Relaxed structures: R-3m RbErO2(0001) on P-3m1 CaMg2N2(0001)

2 cells of RbErO2(0001) on 2 of CaMg2N2(0001), with [11-20] along [11-20]; the film is strained by +2.9% and +2.9% in the plane and −1.7% along its normal. The learned potential PET-MAD placed the film on the substrate, for up to three pairs of terminations. DFT then relaxed up to 6 Å on each side of the interface, with the rest of the substrate held and the rest of the film rigid, and the same atoms of each slab alone.

The interface (6 Ca, 6 Er, 12 Mg, 12 N, 12 O and 6 Rb atoms), relaxed in r2SCAN+rVV10:
54
Lattice="3.5231 0 0 0 6.1023 0 0 0 51.84" pbc="T T F"
Mg 1.762 1.019 6.569
Mg 0 4.07 6.569
N 0.001 2.035 7.16
N 1.762 5.086 7.16
Ca 0.007 0.004 8.762
Ca 1.768 3.055 8.762
N 1.763 1.017 10.388
N 0.001 4.068 10.388
Mg 0.001 2.034 10.933
Mg 1.762 5.085 10.933
Mg 1.762 1.017 12.622
Mg 0 4.068 12.622
N 0 2.034 13.18
N 1.762 5.085 13.18
Ca 0 0 14.797
Ca 1.762 3.051 14.797
N 1.762 1.017 16.413
N 0 4.068 16.413
Mg 0 2.034 16.972
Mg 1.762 5.085 16.972
Mg 1.762 1.018 18.672
Mg 0 4.066 18.671
N 0 2.034 19.233
N 1.762 5.085 19.233
Ca 0 0.001 20.841
Ca 1.762 3.049 20.854
N 1.761 1.017 22.415
N 0.001 4.065 22.461
Mg 3.522 2.019 23.04
Mg 1.763 5.097 23.039
Rb 0.219 3.74 26.606
O 1.985 2.666 28.369
O 0.223 5.577 28.487
Er 0.222 1.543 29.434
Er 1.984 4.632 29.574
O 1.985 0.591 30.574
O 0.223 3.57 30.631
Rb 1.987 2.586 32.689
Rb 0.226 5.637 32.689
O 0.225 1.568 34.773
O 1.987 4.62 34.773
Er 1.986 0.552 35.867
Er 0.225 3.603 35.867
O 1.987 2.586 36.96
O 0.226 5.637 36.96
Rb 0.226 1.569 39.044
Rb 1.987 4.62 39.044
O 1.983 0.51 41.136
O 0.22 3.63 41.084
Er 1.982 2.568 42.19
Er 0.219 5.649 42.329
O 0.223 1.62 43.298
O 1.985 4.541 43.411
Rb 0.223 3.458 45.232

The strained slab of R-3m RbErO2(0001) alone (6 Er, 12 O and 6 Rb atoms), relaxed in r2SCAN+rVV10:
24
Lattice="3.5231 0 0 0 6.1023 0 0 0 32" pbc="T T F"
Rb 0.222 3.734 6.746
O 1.983 2.669 8.494
O 0.221 5.581 8.615
Er 0.221 1.546 9.57
Er 1.983 4.637 9.703
O 1.983 0.594 10.706
O 0.221 3.572 10.762
Rb 1.986 2.587 12.824
Rb 0.225 5.638 12.824
O 0.224 1.569 14.909
O 1.985 4.621 14.909
Er 1.985 0.553 16.002
Er 0.224 3.604 16.002
O 1.986 2.587 17.095
O 0.225 5.638 17.095
Rb 0.225 1.57 19.179
Rb 1.986 4.621 19.179
O 0.219 3.631 21.219
O 1.982 0.511 21.27
Er 1.981 2.569 22.325
Er 0.218 5.65 22.464
O 0.222 1.621 23.433
O 1.984 4.542 23.546
Rb 0.222 3.459 25.367
